Relaxed structures from a DFT study of acetylacetone (enol) adsorbed on chlorinated monoclinic HfO2(-111), with 2.3 terminal Cl and 6.9 bridging Cl per nm²

They can include metastable forms and reference structures, such as a clean host or a free molecule. Learned potentials proposed many of the starting structures, and made any amorphous part.

A slab (C5Cl24H8Hf36O62), relaxed in r2SCAN+rVV10 with the first 42 atoms held:
135
Lattice="11.8704 0 0 -4.9449 11.0328 0 0 0 32" pbc="T T F"
Cl 4.511 2.11 5
Cl -1.092 5.788 5.001
Cl 5.171 9.465 5
Cl -0.351 2.509 5.469
Cl 5.913 6.187 5.468
Cl 0.31 9.863 5.469
Cl 7.944 3.608 5.684
Cl 2.34 7.286 5.684
Cl -3.265 10.963 5.684
Cl 7.888 0.628 5.99
Cl 2.283 4.305 5.99
Cl -3.322 7.982 5.99
O 10.39 0.469 7.192
Hf 9.594 2.335 7.177
O 4.785 4.146 7.191
Hf 3.989 6.012 7.177
O -0.821 7.824 7.192
Hf -1.616 9.69 7.177
Hf 3.752 2.41 7.281
Hf -1.853 6.087 7.281
Hf 4.412 9.765 7.281
O 4.139 0.48 7.472
O -1.466 4.158 7.473
O 4.799 7.835 7.473
Hf 6.124 0.074 7.667
Hf 0.519 3.752 7.667
Hf 6.784 7.429 7.666
O 1.78 2.051 7.759
O 8.045 5.729 7.76
O 2.44 9.406 7.759
Hf 0.452 0.42 7.875
Hf 6.717 4.098 7.874
Hf 1.112 7.775 7.874
O 5.896 2.092 8.122
O 0.29 5.77 8.122
O 6.556 9.447 8.122
O -0.585 2.196 8.509
O 5.681 5.873 8.509
O 0.076 9.551 8.509
O 8.383 2.891 8.671
O 2.777 6.569 8.671
O -2.828 10.246 8.671
O 3.759 2.922 9.388
O -1.846 6.598 9.389
O 4.421 10.276 9.387
O 6.623 0.19 9.748
O 1.019 3.868 9.748
O 7.284 7.545 9.747
O 0.229 0.289 9.986
O 6.495 3.967 9.985
O 0.889 7.644 9.986
Hf 5.437 2.033 10.283
Hf -0.166 5.71 10.283
Hf 6.1 9.387 10.283
O 4.191 0.409 10.451
O -1.412 4.087 10.451
O 4.851 7.764 10.45
Hf -0.272 2.315 10.623
Hf 5.992 5.993 10.622
Hf 0.386 9.672 10.625
Hf 8.528 3.479 10.665
Hf 2.922 7.154 10.667
Hf -2.683 10.832 10.669
O 9.673 1.691 10.829
O 4.066 5.369 10.828
O -1.539 9.046 10.829
Hf 8.429 0.062 10.978
Hf 2.824 3.738 10.983
Hf -2.783 7.418 10.981
O 1.755 1.819 11.297
O 8.02 5.498 11.295
O 2.413 9.176 11.294
O 7.239 1.91 11.512
O 1.633 5.585 11.518
O -3.972 9.264 11.515
O 4.496 2.841 11.884
O -1.107 6.523 11.883
O 5.156 10.196 11.883
O -0.123 2.902 12.643
O 6.144 6.587 12.641
O 0.531 10.257 12.649
O 8.847 3.586 12.747
O 3.238 7.264 12.75
O -2.363 10.94 12.753
O 7.977 0.001 13.14
O 2.369 3.676 13.148
O -3.233 7.358 13.144
Hf 1.548 1.675 13.415
Hf 7.812 5.356 13.412
Hf 2.205 9.034 13.409
O 0.203 0.058 13.503
O 6.474 3.741 13.5
O 0.869 7.412 13.509
Hf 7.73 2.025 13.562
Hf 2.128 5.698 13.572
Hf -3.478 9.379 13.575
O 9.713 1.622 13.816
O 4.112 5.3 13.801
O -1.492 8.976 13.82
Hf 4.501 3.368 13.995
Hf -1.104 7.046 13.984
Hf 5.157 10.724 13.986
O 3.461 1.629 14.122
Hf -1.354 3.443 14.134
O -2.139 5.306 14.108
Hf 4.911 7.121 14.133
O 4.119 8.985 14.118
Hf -0.695 10.8 14.155
Cl 5.992 1.465 15.244
Cl 0.379 5.147 15.267
Cl 6.638 8.82 15.263
Cl 0.309 2.168 15.609
Cl 6.573 5.843 15.605
Cl 0.985 9.521 15.606
Cl 8.586 3.271 15.804
Cl 2.99 6.933 15.816
Cl -2.647 10.608 15.796
Cl 3.782 3.676 16.282
Cl -1.841 7.325 16.287
Cl 4.44 11.018 16.294
O 4.58 0.739 17.962
H 5.482 1.991 18.043
H -0.983 9.322 18.134
O 6.361 2.452 18.292
H 9.03 2.211 18.449
C 0.346 10.938 18.576
H 0.579 8.808 18.833
C -0.202 9.569 18.85
C 7.081 1.518 18.876
C 6.595 0.243 19.043
C 8.426 1.958 19.323
H 2.262 10.533 19.534
H 8.933 1.179 19.887
H 8.336 2.861 19.929
H -0.643 9.567 19.851

A slab (C5Cl24H8Hf36O62), relaxed in r2SCAN+rVV10 with the first 42 atoms held:
135
Lattice="11.8704 0 0 -4.9449 11.0328 0 0 0 32" pbc="T T F"
Cl 4.511 2.11 5
Cl -1.092 5.788 5.001
Cl 5.171 9.465 5
Cl -0.351 2.509 5.469
Cl 5.913 6.187 5.468
Cl 0.31 9.863 5.469
Cl 7.944 3.608 5.684
Cl 2.34 7.286 5.684
Cl -3.265 10.963 5.684
Cl 7.888 0.628 5.99
Cl 2.283 4.305 5.99
Cl -3.322 7.982 5.99
O 10.39 0.469 7.192
Hf 9.594 2.335 7.177
O 4.785 4.146 7.191
Hf 3.989 6.012 7.177
O -0.821 7.824 7.192
Hf -1.616 9.69 7.177
Hf 3.752 2.41 7.281
Hf -1.853 6.087 7.281
Hf 4.412 9.765 7.281
O 4.139 0.48 7.472
O -1.466 4.158 7.473
O 4.799 7.835 7.473
Hf 6.124 0.074 7.667
Hf 0.519 3.752 7.667
Hf 6.784 7.429 7.666
O 1.78 2.051 7.759
O 8.045 5.729 7.76
O 2.44 9.406 7.759
Hf 0.452 0.42 7.875
Hf 6.717 4.098 7.874
Hf 1.112 7.775 7.874
O 5.896 2.092 8.122
O 0.29 5.77 8.122
O 6.556 9.447 8.122
O -0.585 2.196 8.509
O 5.681 5.873 8.509
O 0.076 9.551 8.509
O 8.383 2.891 8.671
O 2.777 6.569 8.671
O -2.828 10.246 8.671
O 3.759 2.921 9.388
O -1.845 6.599 9.388
O 4.419 10.276 9.389
O 6.624 0.19 9.748
O 1.018 3.868 9.747
O 7.283 7.545 9.747
O 0.229 0.29 9.985
O 6.494 3.966 9.986
O 0.889 7.644 9.985
Hf 5.439 2.033 10.283
Hf -0.166 5.709 10.284
Hf 6.097 9.387 10.283
O 4.193 0.409 10.451
O -1.414 4.087 10.45
O 4.851 7.764 10.451
Hf -0.274 2.315 10.622
Hf 5.99 5.994 10.625
Hf 0.388 9.67 10.623
Hf 8.527 3.476 10.667
Hf 2.921 7.154 10.669
Hf -2.682 10.834 10.665
O 9.671 1.691 10.828
O 4.066 5.369 10.829
O -1.538 9.046 10.829
Hf 8.429 0.06 10.983
Hf 2.822 3.741 10.98
Hf -2.782 7.417 10.978
O 1.755 1.821 11.295
O 8.018 5.498 11.294
O 2.415 9.174 11.298
O 7.238 1.907 11.518
O 1.633 5.587 11.515
O -3.972 9.265 11.512
O 4.498 2.845 11.883
O -1.11 6.518 11.883
O 5.155 10.196 11.884
O -0.121 2.909 12.64
O 6.135 6.579 12.649
O 0.536 10.257 12.643
O -2.364 10.941 12.747
O 8.842 3.587 12.75
O 3.241 7.262 12.753
O 2.372 3.68 13.143
O -3.234 7.356 13.14
O 3.029 11.031 13.148
Hf 1.546 1.678 13.411
Hf 7.809 5.357 13.409
Hf 2.207 9.029 13.415
O 0.208 0.063 13.501
O 6.474 3.734 13.509
O 0.863 7.413 13.502
Hf 7.733 2.02 13.572
Hf 2.127 5.701 13.575
Hf -3.481 9.379 13.562
O 9.717 1.623 13.801
O 4.112 5.298 13.819
O -1.498 8.977 13.816
Hf 4.5 3.368 13.983
Hf -1.109 7.046 13.986
Hf 5.161 10.723 13.995
O 3.465 1.628 14.107
Hf -1.355 3.443 14.133
O -2.147 5.307 14.117
O 4.121 8.984 14.122
Hf -0.695 10.798 14.135
Hf 4.909 7.122 14.155
Cl 6.651 8.82 15.244
Cl 5.983 1.47 15.268
Cl 0.371 5.142 15.262
Cl 0.308 2.165 15.604
Cl 6.588 5.842 15.607
Cl 0.968 9.524 15.609
Cl 8.594 3.255 15.815
Cl 2.955 6.93 15.794
Cl -2.624 10.625 15.805
Cl 9.387 0 16.282
Cl 3.759 3.645 16.285
Cl -1.827 7.339 16.294
O 5.203 8.097 17.958
H 6.125 9.335 18.043
H 4.543 5.659 18.128
O 7.01 9.781 18.294
H -2.201 9.521 18.454
C 5.901 7.25 18.57
H 6.096 5.116 18.822
C 5.33 5.891 18.843
C 7.717 8.833 18.874
C 7.211 7.565 19.036
C -2.804 9.252 19.325
H 7.811 6.811 19.523
H 4.891 5.894 19.845
H -2.301 8.456 19.868
H -2.884 10.141 19.953

A slab (C5Cl24H8Hf36O62), relaxed in r2SCAN+rVV10 with the first 42 atoms held:
135
Lattice="11.8704 0 0 -4.9449 11.0328 0 0 0 32" pbc="T T F"
Cl 4.511 2.11 5
Cl -1.092 5.788 5.001
Cl 5.171 9.465 5
Cl -0.351 2.509 5.469
Cl 5.913 6.187 5.468
Cl 0.31 9.863 5.469
Cl 7.944 3.608 5.684
Cl 2.34 7.286 5.684
Cl -3.265 10.963 5.684
Cl 7.888 0.628 5.99
Cl 2.283 4.305 5.99
Cl -3.322 7.982 5.99
O 10.39 0.469 7.192
Hf 9.594 2.335 7.177
O 4.785 4.146 7.191
Hf 3.989 6.012 7.177
O -0.821 7.824 7.192
Hf -1.616 9.69 7.177
Hf 3.752 2.41 7.281
Hf -1.853 6.087 7.281
Hf 4.412 9.765 7.281
O 4.139 0.48 7.472
O -1.466 4.158 7.473
O 4.799 7.835 7.473
Hf 6.124 0.074 7.667
Hf 0.519 3.752 7.667
Hf 6.784 7.429 7.666
O 1.78 2.051 7.759
O 8.045 5.729 7.76
O 2.44 9.406 7.759
Hf 0.452 0.42 7.875
Hf 6.717 4.098 7.874
Hf 1.112 7.775 7.874
O 5.896 2.092 8.122
O 0.29 5.77 8.122
O 6.556 9.447 8.122
O -0.585 2.196 8.509
O 5.681 5.873 8.509
O 0.076 9.551 8.509
O 8.383 2.891 8.671
O 2.777 6.569 8.671
O -2.828 10.246 8.671
O 3.759 2.921 9.388
O -1.846 6.598 9.389
O 4.42 10.276 9.388
O 6.623 0.19 9.748
O 1.019 3.868 9.748
O 7.284 7.545 9.747
O 0.229 0.289 9.986
O 6.495 3.967 9.985
O 0.889 7.644 9.986
Hf 5.437 2.033 10.284
Hf -0.166 5.71 10.284
Hf 6.099 9.387 10.283
O 4.191 0.409 10.451
O -1.413 4.087 10.452
O 4.851 7.765 10.451
Hf -0.273 2.315 10.623
Hf 5.992 5.993 10.622
Hf 0.386 9.671 10.624
Hf 8.528 3.478 10.667
Hf 2.922 7.154 10.667
Hf -2.683 10.831 10.668
O 9.672 1.692 10.829
O 4.067 5.369 10.826
O -1.539 9.045 10.83
Hf 8.428 0.063 10.979
Hf 2.824 3.74 10.982
Hf -2.783 7.417 10.981
O 1.754 1.818 11.296
O 8.02 5.498 11.296
O 2.414 9.175 11.294
O 7.238 1.91 11.514
O 1.633 5.586 11.518
O -3.973 9.263 11.516
O 4.496 2.844 11.883
O -1.107 6.521 11.885
O 5.157 10.199 11.883
O -0.125 2.901 12.643
O 6.146 6.588 12.64
O 0.533 10.256 12.645
O 8.847 3.586 12.75
O 3.237 7.264 12.75
O -2.365 10.938 12.751
O 7.974 0.001 13.142
O 2.368 3.677 13.142
O -3.232 7.357 13.146
Hf 1.546 1.676 13.413
Hf 7.811 5.355 13.414
Hf 2.207 9.033 13.409
O 0.206 0.057 13.505
O 6.474 3.74 13.501
O 0.869 7.412 13.512
Hf 7.729 2.024 13.569
Hf 2.129 5.697 13.574
Hf -3.477 9.377 13.574
O 9.714 1.62 13.813
O 4.114 5.301 13.796
O -1.492 8.976 13.82
Hf 4.499 3.368 13.992
Hf -1.104 7.045 13.986
Hf 5.16 10.723 13.983
O 3.462 1.627 14.11
Hf -1.357 3.443 14.137
O -2.143 5.307 14.117
Hf 4.913 7.12 14.133
O 4.124 8.984 14.11
Hf -0.693 10.801 14.145
Cl 5.981 1.479 15.255
Cl 0.378 5.144 15.266
Cl 6.642 8.82 15.266
Cl 0.305 2.164 15.609
Cl 6.568 5.836 15.606
Cl 0.988 9.534 15.607
Cl 8.589 3.262 15.807
Cl 2.987 6.939 15.81
Cl -2.634 10.613 15.802
Cl 3.721 3.68 16.26
Cl -1.82 7.335 16.296
Cl 4.429 11.007 16.288
H 5.002 1.773 18.011
H -0.688 9.338 18.029
O 4.474 0.895 18.076
O 6.271 2.606 18.218
H 9.128 1.675 18.553
C 5.299 0.049 18.666
C 7.015 1.764 18.775
C -0.226 9.741 18.932
C 6.572 0.425 19.013
H 8.513 3.243 19.124
C 8.396 2.164 19.202
H 0.525 9.046 19.299
H 2.285 10.744 19.487
H -1.022 9.836 19.675
H 8.599 1.834 20.222

A slab (C5Cl24H8Hf36O62), relaxed in r2SCAN+rVV10 with the first 42 atoms held:
135
Lattice="11.8704 0 0 -4.9449 11.0328 0 0 0 32" pbc="T T F"
Cl 4.511 2.11 5
Cl -1.092 5.788 5.001
Cl 5.171 9.465 5
Cl -0.351 2.509 5.469
Cl 5.913 6.187 5.468
Cl 0.31 9.863 5.469
Cl 7.944 3.608 5.684
Cl 2.34 7.286 5.684
Cl -3.265 10.963 5.684
Cl 7.888 0.628 5.99
Cl 2.283 4.305 5.99
Cl -3.322 7.982 5.99
O 10.39 0.469 7.192
Hf 9.594 2.335 7.177
O 4.785 4.146 7.191
Hf 3.989 6.012 7.177
O -0.821 7.824 7.192
Hf -1.616 9.69 7.177
Hf 3.752 2.41 7.281
Hf -1.853 6.087 7.281
Hf 4.412 9.765 7.281
O 4.139 0.48 7.472
O -1.466 4.158 7.473
O 4.799 7.835 7.473
Hf 6.124 0.074 7.667
Hf 0.519 3.752 7.667
Hf 6.784 7.429 7.666
O 1.78 2.051 7.759
O 8.045 5.729 7.76
O 2.44 9.406 7.759
Hf 0.452 0.42 7.875
Hf 6.717 4.098 7.874
Hf 1.112 7.775 7.874
O 5.896 2.092 8.122
O 0.29 5.77 8.122
O 6.556 9.447 8.122
O -0.585 2.196 8.509
O 5.681 5.873 8.509
O 0.076 9.551 8.509
O 8.383 2.891 8.671
O 2.777 6.569 8.671
O -2.828 10.246 8.671
O 3.76 2.922 9.389
O -1.845 6.598 9.389
O 4.42 10.277 9.387
O 6.624 0.191 9.748
O 1.019 3.868 9.748
O 7.284 7.544 9.746
O 0.229 0.29 9.985
O 6.495 3.967 9.986
O 0.889 7.643 9.986
Hf 5.438 2.032 10.284
Hf -0.165 5.709 10.284
Hf 6.099 9.387 10.282
O 4.192 0.409 10.447
O 4.851 7.764 10.449
O -1.413 4.087 10.451
Hf -0.272 2.315 10.624
Hf 5.992 5.992 10.622
Hf 0.386 9.672 10.624
Hf 8.528 3.477 10.667
Hf 2.922 7.154 10.666
Hf -2.683 10.834 10.667
O 9.672 1.691 10.831
O 4.067 5.368 10.829
O -1.538 9.046 10.829
Hf 8.428 0.062 10.98
Hf 2.824 3.737 10.983
Hf -2.781 7.417 10.979
O 1.754 1.821 11.297
O 8.021 5.497 11.294
O 2.413 9.176 11.293
O 7.238 1.91 11.515
O 1.634 5.585 11.518
O -3.971 9.264 11.509
O 4.495 2.838 11.886
O -1.107 6.519 11.885
O 5.154 10.194 11.883
O -0.125 2.904 12.644
O 6.145 6.587 12.64
O 0.532 10.264 12.645
O -2.36 10.943 12.748
O 8.847 3.588 12.752
O 3.239 7.265 12.75
O 7.976 0.002 13.144
O 2.37 3.676 13.148
O -3.23 7.357 13.143
Hf 1.547 1.675 13.416
Hf 7.814 5.357 13.411
Hf 2.206 9.035 13.408
O 0.202 0.058 13.494
O 6.474 3.741 13.502
O 0.869 7.411 13.507
Hf 7.727 2.025 13.569
Hf 2.128 5.698 13.572
Hf -3.476 9.379 13.564
O 9.711 1.622 13.82
O 4.113 5.3 13.802
O -1.489 8.977 13.813
Hf 4.502 3.367 13.995
Hf -1.103 7.047 13.986
Hf 5.159 10.724 13.986
O 3.459 1.628 14.132
Hf -1.355 3.443 14.14
O -2.144 5.309 14.125
Hf 4.91 7.122 14.132
O 4.118 8.986 14.121
Hf -0.691 10.801 14.151
Cl 5.99 1.472 15.262
Cl 0.381 5.147 15.267
Cl 6.642 8.811 15.251
Cl 0.314 2.172 15.606
Cl 6.578 5.842 15.604
Cl 0.992 9.529 15.598
Cl 8.592 3.257 15.817
Cl 2.989 6.933 15.815
Cl -2.671 10.597 15.767
Cl 3.797 3.688 16.286
Cl -1.807 7.35 16.3
Cl 4.481 11.013 16.306
O 4.486 0.551 17.938
H 3.191 1.448 17.994
O 2.226 1.589 18.281
H -0.117 8.638 18.326
H -0.174 0.46 18.521
H 1.16 9.815 18.701
C -0.819 10.618 18.653
C 0.145 9.505 18.941
C 1.895 0.506 18.953
C -2.143 10.534 19.183
C 0.48 0.475 19.399
H -2.442 9.667 19.754
H 0.244 1.385 19.954
H 0.08 9.191 19.984
H -4.673 10.635 20.013

A slab (C5Cl24H8Hf36O62), relaxed in r2SCAN+rVV10 with the first 42 atoms held:
135
Lattice="11.8704 0 0 -4.9449 11.0328 0 0 0 32" pbc="T T F"
Cl 4.511 2.11 5
Cl -1.092 5.788 5.001
Cl 5.171 9.465 5
Cl -0.351 2.509 5.469
Cl 5.913 6.187 5.468
Cl 0.31 9.863 5.469
Cl 7.944 3.608 5.684
Cl 2.34 7.286 5.684
Cl -3.265 10.963 5.684
Cl 7.888 0.628 5.99
Cl 2.283 4.305 5.99
Cl -3.322 7.982 5.99
O 10.39 0.469 7.192
Hf 9.594 2.335 7.177
O 4.785 4.146 7.191
Hf 3.989 6.012 7.177
O -0.821 7.824 7.192
Hf -1.616 9.69 7.177
Hf 3.752 2.41 7.281
Hf -1.853 6.087 7.281
Hf 4.412 9.765 7.281
O 4.139 0.48 7.472
O -1.466 4.158 7.473
O 4.799 7.835 7.473
Hf 6.124 0.074 7.667
Hf 0.519 3.752 7.667
Hf 6.784 7.429 7.666
O 1.78 2.051 7.759
O 8.045 5.729 7.76
O 2.44 9.406 7.759
Hf 0.452 0.42 7.875
Hf 6.717 4.098 7.874
Hf 1.112 7.775 7.874
O 5.896 2.092 8.122
O 0.29 5.77 8.122
O 6.556 9.447 8.122
O -0.585 2.196 8.509
O 5.681 5.873 8.509
O 0.076 9.551 8.509
O 8.383 2.891 8.671
O 2.777 6.569 8.671
O -2.828 10.246 8.671
O 3.761 2.922 9.389
O -1.847 6.6 9.388
O 4.42 10.275 9.388
O 6.624 0.19 9.747
O 1.019 3.868 9.746
O 7.283 7.545 9.748
O 0.229 0.289 9.986
O 6.494 3.966 9.986
O 0.89 7.645 9.985
Hf 5.442 2.03 10.281
Hf -0.17 5.712 10.283
Hf 6.1 9.387 10.284
O -1.414 4.087 10.449
O 4.192 0.41 10.45
O 4.852 7.763 10.451
Hf -0.274 2.315 10.623
Hf 5.993 5.992 10.624
Hf 0.387 9.67 10.623
Hf 8.527 3.478 10.668
Hf 2.923 7.155 10.667
Hf -2.683 10.832 10.668
O 9.672 1.691 10.828
O 4.067 5.367 10.834
O -1.538 9.048 10.826
Hf 8.431 0.061 10.982
Hf 2.82 3.739 10.977
Hf -2.781 7.418 10.983
O 1.754 1.821 11.295
O 8.018 5.498 11.297
O 2.416 9.174 11.296
O 7.239 1.908 11.514
O 1.632 5.586 11.513
O -3.971 9.265 11.519
O 4.497 2.839 11.886
O -1.111 6.52 11.882
O 5.158 10.197 11.883
O -0.122 2.908 12.642
O 6.136 6.576 12.646
O 0.54 10.266 12.64
O 8.846 3.587 12.749
O 3.244 7.259 12.751
O -2.367 10.947 12.751
O 7.979 0.001 13.145
O 2.374 3.68 13.143
O -3.239 7.355 13.147
Hf 1.544 1.678 13.414
Hf 7.814 5.355 13.415
Hf 2.207 9.034 13.413
O 0.208 0.059 13.511
O 6.47 3.736 13.498
O 0.869 7.418 13.5
Hf 7.736 2.021 13.571
Hf 2.122 5.704 13.564
Hf -3.477 9.377 13.576
O 9.722 1.623 13.803
O 4.104 5.296 13.84
O -1.491 8.98 13.79
Hf 4.502 3.365 13.97
Hf -1.106 7.049 13.996
Hf 5.16 10.723 13.994
O 3.457 1.634 14.129
Hf -1.352 3.444 14.139
O -2.14 5.305 14.115
Hf 4.912 7.12 14.143
O 4.123 8.982 14.114
Hf -0.696 10.8 14.134
Cl 5.983 1.464 15.255
Cl 0.384 5.152 15.256
Cl 6.642 8.824 15.269
Cl 0.319 2.176 15.61
Cl 6.582 5.847 15.61
Cl 0.966 9.521 15.604
Cl 8.572 3.254 15.793
Cl 2.975 6.947 15.814
Cl -2.619 10.607 15.808
Cl 3.834 3.647 16.322
Cl -1.831 7.358 16.27
Cl 4.434 11.027 16.282
H -1.182 4.566 17.572
H 2.093 3.933 17.912
O 1.238 4.251 18.235
H 3.428 5.784 18.372
C -1.551 4.599 18.598
H 9.232 4.607 18.603
C 1.422 5.364 18.985
H -1.172 3.7 19.09
C 2.842 5.698 19.291
C -1.056 5.847 19.291
C 0.378 6.088 19.442
O -1.855 6.652 19.748
H 2.918 6.629 19.848
H 3.291 4.897 19.885
H 0.615 6.968 20.026
